Relaxed structures: P-3m1 Mg3Nb6O11(11-20) on P21/m HfSe3(001)

1 cell of Mg3Nb6O11(11-20) on 4 of HfSe3(001), with [0001] along [010]; the film is strained by +2.9% and +0.0% in the plane and −1.2% along its normal. The learned potential PET-MAD placed the film on the substrate, for up to three pairs of terminations. DFT then relaxed up to 6 Å on each side of the interface, with the rest of the substrate held and the rest of the film rigid, and the same atoms of each slab alone.

The strained slab of P-3m1 Mg3Nb6O11(11-20) alone (24 Mg, 48 Nb and 88 O atoms), relaxed in r2SCAN+rVV10:
160
Lattice="7.4461 0 0 0 10.7531 0 0 0 38.4" pbc="T T F"
O 5.458 3.588 7.199
O 0.444 2 7.422
O 3.001 0.416 7.514
Nb 6.783 0.455 7.461
Nb 4.347 2.023 7.466
Nb 6.607 2.964 8.693
Mg 1.77 1.278 8.836
O 3.039 2.889 8.78
O 3.216 8.553 8.831
O 0.476 10.268 8.801
Nb 4.209 10.315 8.822
O 0.362 4.655 8.93
O 5.557 6.703 8.931
Mg 2.234 4.618 9.114
Mg 1.349 8.566 9.119
O 3.09 0.443 10.246
Nb 6.617 0.414 10.166
O 0.488 2.017 10.204
Nb 4.388 2.111 10.171
O 5.471 3.93 10.26
Nb 6.615 5.791 10.29
Nb 4.39 7.448 10.312
O 5.478 9.341 10.3
O 3.056 5.832 10.351
O 0.492 7.428 10.376
O 5.488 1.237 11.749
O 3.163 3.09 11.718
O 0.367 10.187 11.728
Mg 1.161 3.074 11.768
O 0.518 4.969 11.794
Nb 4.369 5.005 11.771
Mg 1.77 6.626 11.79
O 3.018 8.305 11.773
Nb 6.618 8.272 11.78
Mg 2.352 10.175 11.825
O 3.059 5.819 13.173
Nb 6.635 5.809 13.154
O 0.473 7.452 13.173
Nb 4.348 7.461 13.157
O 5.489 9.328 13.249
O 3.059 0.447 13.332
Nb 6.634 0.435 13.349
O 0.476 2.077 13.332
O 5.492 3.948 13.253
Nb 4.345 2.089 13.353
Mg 1.768 1.262 14.743
O 3.048 2.932 14.744
Nb 6.624 2.884 14.742
O 0.371 4.796 14.744
Mg 2.343 4.817 14.743
O 5.493 6.637 14.741
Mg 1.192 8.46 14.742
O 3.166 8.484 14.742
O 0.488 10.35 14.74
Nb 4.356 10.39 14.74
Nb 6.635 0.432 16.133
Nb 4.348 2.084 16.136
O 3.059 0.442 16.151
O 0.473 2.075 16.151
O 5.489 3.951 16.227
O 5.492 9.325 16.232
O 3.059 5.823 16.311
Nb 6.634 5.811 16.328
O 0.476 7.453 16.311
Nb 4.345 7.465 16.332
O 5.493 1.261 17.72
Mg 1.192 3.083 17.721
O 3.166 3.108 17.721
O 0.488 4.973 17.719
Nb 4.356 5.014 17.718
Mg 1.768 6.639 17.722
O 3.048 8.309 17.723
Nb 6.624 8.261 17.721
O 0.371 10.173 17.723
Mg 2.343 10.194 17.721
O 3.059 5.819 19.13
Nb 6.635 5.809 19.112
O 0.473 7.452 19.13
Nb 4.348 7.461 19.115
O 5.492 3.948 19.21
O 5.489 9.328 19.206
O 3.059 0.447 19.29
Nb 6.634 0.435 19.306
O 0.476 2.077 19.29
Nb 4.345 2.089 19.31
Mg 1.768 1.262 20.7
O 3.048 2.932 20.701
Nb 6.624 2.884 20.7
O 0.371 4.796 20.702
Mg 2.343 4.817 20.7
O 5.493 6.637 20.698
Mg 1.192 8.46 20.699
O 3.166 8.484 20.7
O 0.488 10.35 20.697
Nb 4.356 10.39 20.697
O 3.059 0.442 22.109
Nb 6.635 0.432 22.09
O 0.473 2.075 22.109
Nb 4.348 2.084 22.093
O 5.489 3.951 22.185
O 5.492 9.325 22.189
O 3.059 5.823 22.268
Nb 6.634 5.811 22.285
O 0.476 7.453 22.268
Nb 4.345 7.465 22.289
O 5.493 1.261 23.677
Mg 1.192 3.083 23.678
O 3.166 3.108 23.678
O 0.488 4.973 23.676
Nb 4.356 5.014 23.676
Mg 1.768 6.639 23.679
O 3.048 8.309 23.68
Nb 6.624 8.261 23.678
O 0.371 10.173 23.68
Mg 2.343 10.194 23.679
O 3.059 5.819 25.087
Nb 6.635 5.809 25.069
O 0.473 7.452 25.087
Nb 4.348 7.461 25.072
O 3.059 0.447 25.247
O 0.476 2.077 25.247
O 5.492 3.948 25.168
O 5.489 9.328 25.163
Nb 6.634 0.435 25.264
Nb 4.345 2.089 25.268
Mg 1.771 1.249 26.628
Nb 6.611 2.887 26.646
Mg 2.354 4.801 26.601
O 0.509 10.348 26.627
Nb 4.371 10.385 26.639
O 3.021 2.92 26.652
O 0.377 4.792 26.691
O 5.509 6.651 26.664
Mg 1.154 8.443 26.659
O 3.15 8.479 26.691
O 0.494 2.04 28.042
Nb 6.627 0.409 28.13
O 3.059 0.463 28.067
Nb 4.385 2.093 28.143
O 5.485 3.934 28.14
O 3.075 5.818 28.182
O 0.461 7.424 28.235
Nb 4.375 7.467 28.249
O 5.494 9.318 28.17
Nb 6.605 5.806 28.265
Mg 1.343 3.206 29.292
Mg 2.272 10.009 29.332
O 5.524 1.268 29.478
O 0.397 10.04 29.489
O 3.205 3.205 29.567
O 0.457 4.868 29.639
Nb 4.247 4.992 29.632
Mg 1.745 6.643 29.587
O 3.029 8.268 29.639
Nb 6.606 8.347 29.76
O 2.99 5.84 30.943
Nb 6.719 5.841 30.923
O 0.441 7.377 30.999
Nb 4.279 7.402 31
O 5.45 8.942 31.244

The interface (24 Hf, 24 Mg, 48 Nb, 88 O and 72 Se atoms), relaxed in r2SCAN+rVV10:
256
Lattice="7.4461 0 0 0 10.7531 0 0 0 64" pbc="T T F"
Se 0.925 2.143 6.613
Se 4.648 2.143 6.613
Se 0.932 5.163 6.592
Se 4.656 5.163 6.592
Se 0.925 7.519 6.613
Se 4.648 7.519 6.613
Se 0.932 10.54 6.592
Se 4.656 10.54 6.592
Hf 2.79 0.96 8.213
Hf 6.513 0.96 8.213
Hf 2.79 6.336 8.213
Hf 6.513 6.336 8.213
Se 2.792 3.65 9.203
Se 6.516 3.65 9.203
Se 2.792 9.026 9.203
Se 6.516 9.026 9.203
Se 0.93 0.956 10.183
Se 4.653 0.956 10.183
Se 0.93 6.333 10.183
Se 4.653 6.333 10.183
Hf 0.931 3.645 11.17
Hf 4.654 3.645 11.17
Hf 0.931 9.022 11.17
Hf 4.654 9.022 11.17
Se 2.792 2.452 12.768
Se 6.515 2.452 12.768
Se 2.792 4.816 12.8
Se 6.515 4.816 12.8
Se 2.792 7.828 12.768
Se 6.515 7.828 12.768
Se 2.792 10.193 12.8
Se 6.515 10.193 12.8
Se 0.931 1.014 16.01
Se 4.654 1.014 16.01
Se 0.931 3.378 16.042
Se 4.654 3.378 16.042
Se 0.931 6.39 16.01
Se 4.654 6.39 16.01
Se 0.931 8.754 16.042
Se 4.654 8.754 16.042
Hf 2.792 2.184 17.64
Hf 6.515 2.184 17.64
Hf 2.792 7.561 17.64
Hf 6.515 7.561 17.64
Se 2.792 4.875 18.619
Se 6.515 4.875 18.619
Se 2.792 10.252 18.619
Se 6.515 10.252 18.619
Se 0.931 2.185 19.606
Se 4.654 2.185 19.606
Se 0.931 7.561 19.606
Se 4.654 7.561 19.606
Hf 0.931 4.876 20.585
Hf 4.654 4.876 20.585
Hf 0.931 10.253 20.585
Hf 4.654 10.253 20.585
Se 2.792 0.67 22.215
Se 6.515 0.67 22.215
Se 2.792 3.683 22.183
Se 6.515 3.683 22.183
Se 2.792 6.047 22.215
Se 6.515 6.047 22.215
Se 2.792 9.059 22.183
Se 6.515 9.059 22.183
Se 0.931 2.244 25.425
Se 4.654 2.244 25.425
Se 0.931 7.621 25.425
Se 4.654 7.621 25.425
Se 0.931 4.609 25.458
Se 4.654 4.609 25.458
Se 0.931 9.985 25.458
Se 4.654 9.985 25.458
Hf 2.792 3.415 27.055
Hf 6.515 3.415 27.055
Hf 2.792 8.792 27.055
Hf 6.515 8.792 27.055
Se 6.51 0.712 27.939
Se 2.789 0.729 28.032
Se 2.79 6.127 28.114
Se 6.525 6.082 28.128
Se 0.948 3.406 29.019
Se 4.598 3.389 29.012
Se 0.954 8.81 29.037
Se 4.676 8.802 29.016
Hf 0.857 0.741 29.935
Hf 4.723 0.667 29.918
Hf 4.669 6.062 30.126
Hf 0.953 6.117 30.157
Se 6.442 2.218 31.219
Se 3.047 7.634 31.497
Se 6.611 10.109 31.51
Se 2.68 4.751 31.555
Se 2.737 0.461 31.748
Se 6.453 4.884 31.725
Se 6.577 7.35 31.76
Nb 6.134 1.066 33.516
Se 4.206 2.827 33.633
Nb 3.487 8.562 33.681
O 7.411 2.847 33.788
O 4.849 10.162 33.811
O 1.742 7.8 34.084
Nb 6.23 3.897 34.84
Mg 1.615 5.982 34.893
O 4.68 7.636 34.94
Mg 0.688 9.304 34.937
O 7.365 0.495 35.026
Nb 3.826 0.689 34.998
Mg 1.203 2.39 35.149
O 7.137 5.627 35.123
O 2.61 9.782 35.14
O 2.278 4.119 35.285
Nb 3.695 3.297 36.263
Nb 6.019 1.438 36.392
O 2.496 1.538 36.364
O 7.257 3.086 36.435
O 4.865 5.015 36.45
Nb 5.967 6.826 36.483
O 7.276 8.464 36.507
O 4.83 10.409 36.54
O 2.441 6.872 36.605
Nb 3.707 8.535 36.605
Mg 1.752 0.486 37.93
O 7.214 0.457 37.945
O 4.878 2.349 37.91
Mg 0.595 4.156 37.928
Nb 3.741 6.033 37.948
O 7.293 6.022 37.936
Nb 6.023 9.305 37.944
O 2.609 4.093 37.962
Mg 1.137 7.656 37.952
O 2.413 9.343 38.005
Nb 6.026 6.844 39.338
Nb 3.74 8.495 39.341
O 4.884 4.983 39.437
O 2.451 6.854 39.357
O 7.311 8.486 39.357
O 4.881 10.362 39.432
O 2.451 1.481 39.516
Nb 6.026 1.469 39.533
Nb 3.737 3.123 39.537
O 7.314 3.111 39.516
O 7.326 0.631 40.924
Nb 3.748 0.672 40.924
Mg 1.159 2.297 40.927
Nb 6.015 3.919 40.926
O 2.44 3.967 40.928
O 7.208 5.831 40.928
Mg 1.735 5.852 40.926
O 4.885 7.672 40.925
Mg 0.584 9.495 40.926
O 2.558 9.519 40.926
O 2.451 1.477 42.335
Nb 6.026 1.467 42.317
Nb 3.74 3.119 42.32
O 7.311 3.11 42.335
O 4.881 4.986 42.411
O 4.884 10.359 42.416
Nb 6.026 6.846 42.511
O 2.451 6.858 42.495
Nb 3.737 8.5 42.516
O 7.314 8.488 42.495
Mg 1.735 0.475 43.905
O 7.208 0.454 43.907
O 4.885 2.295 43.903
Mg 0.584 4.118 43.904
O 2.558 4.142 43.905
Nb 3.748 6.048 43.902
O 7.326 6.008 43.903
Mg 1.159 7.673 43.906
O 2.44 9.343 43.906
Nb 6.015 9.295 43.905
Nb 6.026 6.844 45.296
O 2.451 6.854 45.314
Nb 3.74 8.495 45.298
O 7.311 8.486 45.314
O 4.884 4.983 45.394
O 4.881 10.362 45.39
O 2.451 1.481 45.473
Nb 6.026 1.469 45.49
Nb 3.737 3.123 45.494
O 7.314 3.111 45.474
O 7.326 0.631 46.881
Nb 3.748 0.672 46.881
Mg 1.159 2.297 46.884
Nb 6.015 3.919 46.883
O 2.44 3.967 46.885
O 7.208 5.831 46.886
Mg 1.735 5.852 46.884
O 4.885 7.672 46.882
Mg 0.584 9.495 46.883
O 2.558 9.519 46.883
O 2.451 1.477 48.293
Nb 6.026 1.467 48.274
Nb 3.74 3.119 48.277
O 7.311 3.11 48.293
O 4.881 4.986 48.368
O 4.884 10.359 48.373
Nb 6.026 6.846 48.469
O 2.451 6.858 48.452
Nb 3.737 8.5 48.473
O 7.314 8.488 48.452
Mg 1.735 0.475 49.862
O 7.208 0.454 49.864
O 4.885 2.295 49.861
Mg 0.584 4.118 49.862
O 2.558 4.142 49.862
Nb 3.748 6.048 49.86
O 7.326 6.008 49.86
Mg 1.159 7.673 49.863
O 2.44 9.343 49.864
Nb 6.015 9.295 49.862
Nb 6.026 6.844 51.253
O 2.451 6.854 51.271
Nb 3.74 8.495 51.256
O 7.311 8.486 51.271
O 4.881 10.362 51.347
O 2.451 1.481 51.431
Nb 6.026 1.469 51.447
O 7.314 3.111 51.431
O 4.884 4.983 51.352
Nb 3.737 3.123 51.452
O 7.331 0.634 52.84
Mg 1.155 2.279 52.844
Nb 6.016 3.913 52.777
Mg 1.739 5.896 52.832
Mg 0.662 9.544 52.784
Nb 3.754 0.667 52.856
O 2.43 3.991 52.857
O 7.229 5.812 52.872
O 4.816 7.718 52.854
O 2.632 9.476 52.913
O 7.294 3.121 54.23
O 4.904 5.012 54.186
O 2.452 1.508 54.286
Nb 6.029 1.466 54.285
Nb 3.671 3.156 54.276
Nb 5.976 6.89 54.349
O 7.325 8.513 54.321
O 4.793 10.42 54.444
O 2.315 6.859 54.565
Nb 3.695 8.576 54.671
Nb 3.7 5.768 55.549
Mg 0.354 4.294 55.643
Nb 6.197 9.438 55.626
O 7.272 0.441 55.731
O 5.025 2.437 55.825
Mg 1.07 7.8 55.866
O 2.358 9.328 55.864
Mg 1.799 0.512 55.998
O 2.224 4.22 55.966
O 7.225 6.105 55.953
Nb 5.62 6.968 56.943
Nb 3.695 3.251 56.964
O 6.976 8.507 57.151
O 2.635 1.789 57.323
O 4.537 5.165 57.349

The strained slab of P-3m1 Mg3Nb6O11(11-20) alone (24 Mg, 48 Nb and 88 O atoms), relaxed in r2SCAN+rVV10:
160
Lattice="7.4461 0 0 0 10.7531 0 0 0 38.4" pbc="T T F"
O 6.837 3.118 7.438
O 4.699 10.423 7.355
Nb 5.623 1.464 7.647
Nb 3.36 8.9 7.615
O 2.105 10.483 7.722
O 1.761 7.875 7.858
O 7.123 0.662 8.739
Mg 1.004 2.467 8.715
O 4.639 7.818 8.723
Mg 0.6 9.521 8.656
O 2.213 4.099 8.815
Mg 1.547 6.041 8.79
Nb 6.047 4.065 8.932
O 7.037 5.836 8.884
Nb 3.567 0.475 9.017
Nb 3.613 3.273 9.94
O 2.249 1.569 10.061
Nb 5.89 1.531 10.242
O 4.744 5.117 10.227
O 7.219 3.144 10.256
Nb 5.903 6.957 10.289
O 7.219 8.596 10.277
O 2.363 6.933 10.412
Nb 3.654 8.581 10.395
O 4.765 10.461 10.419
O 4.727 2.402 11.743
O 2.533 4.18 11.706
O 7.212 6.101 11.726
O 7.122 0.521 11.773
Mg 1.638 0.578 11.757
Mg 0.548 4.223 11.767
Nb 3.66 6.1 11.761
Mg 1.061 7.745 11.751
O 2.331 9.425 11.789
Nb 5.954 9.381 11.774
Nb 5.937 6.922 13.149
O 4.795 5.061 13.247
O 2.361 6.932 13.167
Nb 3.651 8.573 13.152
O 7.222 8.565 13.167
O 4.792 10.44 13.243
Nb 5.936 1.547 13.343
O 2.362 1.559 13.326
Nb 3.648 3.202 13.347
O 7.225 3.189 13.327
O 7.237 0.71 14.734
Nb 3.658 0.75 14.734
Mg 1.07 2.375 14.737
O 2.351 4.045 14.738
Nb 5.926 3.997 14.736
Mg 1.645 5.93 14.737
O 7.119 5.909 14.739
O 4.796 7.75 14.735
Mg 0.495 9.573 14.736
O 2.469 9.597 14.737
Nb 5.937 1.545 16.127
O 2.361 1.555 16.146
Nb 3.651 3.197 16.13
O 7.222 3.188 16.146
O 4.792 5.064 16.222
O 4.795 10.438 16.226
O 2.362 6.936 16.305
Nb 5.936 6.924 16.322
Nb 3.648 8.578 16.326
O 7.225 8.566 16.305
O 7.119 0.532 17.718
Mg 1.645 0.553 17.715
O 4.796 2.373 17.714
Mg 0.495 4.196 17.715
O 2.469 4.221 17.715
Nb 3.658 6.127 17.713
O 7.237 6.086 17.713
Mg 1.07 7.752 17.716
O 2.351 9.421 17.717
Nb 5.926 9.374 17.715
O 2.361 6.932 19.124
Nb 5.937 6.922 19.106
Nb 3.651 8.573 19.109
O 7.222 8.565 19.124
O 4.795 5.061 19.205
O 4.792 10.44 19.2
Nb 5.936 1.547 19.3
O 2.362 1.559 19.284
Nb 3.648 3.202 19.305
O 7.225 3.189 19.284
O 7.237 0.71 20.692
Nb 3.658 0.75 20.691
Mg 1.07 2.375 20.695
O 2.351 4.045 20.695
Nb 5.926 3.997 20.694
Mg 1.645 5.93 20.694
O 7.119 5.909 20.696
O 4.796 7.75 20.692
Mg 0.495 9.573 20.693
O 2.469 9.597 20.694
Nb 5.937 1.545 22.085
O 2.361 1.555 22.103
Nb 3.651 3.197 22.087
O 7.222 3.188 22.103
O 4.792 5.064 22.179
O 4.795 10.438 22.183
O 2.362 6.936 22.262
Nb 5.936 6.924 22.279
Nb 3.648 8.578 22.283
O 7.225 8.566 22.262
O 7.119 0.532 23.675
Mg 1.645 0.553 23.673
O 4.796 2.373 23.671
Mg 0.495 4.196 23.672
O 2.469 4.221 23.672
Nb 3.658 6.127 23.67
O 7.237 6.086 23.67
Mg 1.07 7.752 23.673
O 2.351 9.421 23.674
Nb 5.926 9.374 23.672
O 2.361 6.932 25.082
Nb 5.937 6.922 25.063
Nb 3.651 8.573 25.066
O 7.222 8.565 25.082
O 2.362 1.559 25.241
O 7.225 3.189 25.241
O 4.795 5.061 25.162
O 4.792 10.44 25.157
Nb 5.936 1.547 25.258
Nb 3.648 3.202 25.262
Nb 5.927 3.991 26.587
Mg 1.65 5.974 26.643
Mg 0.573 9.623 26.595
Nb 3.664 0.746 26.666
O 7.242 0.713 26.65
Mg 1.066 2.357 26.655
O 2.341 4.07 26.667
O 7.14 5.89 26.682
O 4.727 7.796 26.665
O 2.543 9.554 26.724
O 7.205 3.199 28.041
O 4.814 5.09 27.997
Nb 5.94 1.544 28.095
O 2.363 1.586 28.096
Nb 3.581 3.234 28.087
O 7.236 8.591 28.132
Nb 5.887 6.969 28.159
O 4.704 10.498 28.255
O 2.226 6.938 28.375
Nb 3.606 8.654 28.481
Nb 3.611 5.847 29.359
Nb 6.108 9.516 29.437
O 7.183 0.519 29.541
Mg 0.264 4.372 29.453
O 4.936 2.515 29.636
Mg 0.981 7.878 29.677
O 2.269 9.406 29.674
Mg 1.709 0.59 29.808
O 2.135 4.298 29.777
O 7.136 6.183 29.763
Nb 3.606 3.329 30.774
Nb 5.531 7.047 30.753
O 6.887 8.586 30.961
O 2.546 1.867 31.133
O 4.447 5.243 31.159
